Relaxed crystal structures

Sr3Sb4 (Fdd2), relaxed in r2SCAN+rVV10:
{"group": "Fdd2", "cell": {"a": 16.011, "b": 19.026, "c": 6.363}, "sites": [["Sr", "8a", 0, 0, 0], ["Sr", "16b", 0.0063, 0.1663, 0.4488], ["Sb", "16b", 0.0809, 0.3325, 0.4536], ["Sb", "16b", 0.091, 0.493, 0.0065]]}

Ba3Sb4 (Fdd2), relaxed in r2SCAN+rVV10:
{"group": "Fdd2", "cell": {"a": 16.581, "b": 20.061, "c": 6.671}, "sites": [["Ba", "8a", 0, 0, 0], ["Ba", "16b", 0.0033, 0.1664, 0.4699], ["Sb", "16b", 0.0837, 0.3312, 0.4735], ["Sb", "16b", 0.088, 0.496, 0.0037]]}

Ra3Sb4 (Fdd2), relaxed in r2SCAN+rVV10:
{"group": "Fdd2", "cell": {"a": 16.96, "b": 20.572, "c": 6.86}, "sites": [["Ra", "8a", 0, 0, 0], ["Ra", "16b", 0.0019, 0.1671, 0.4769], ["Sb", "16b", 0.0856, 0.3308, 0.482], ["Sb", "16b", 0.0861, 0.4971, 0.0025]]}
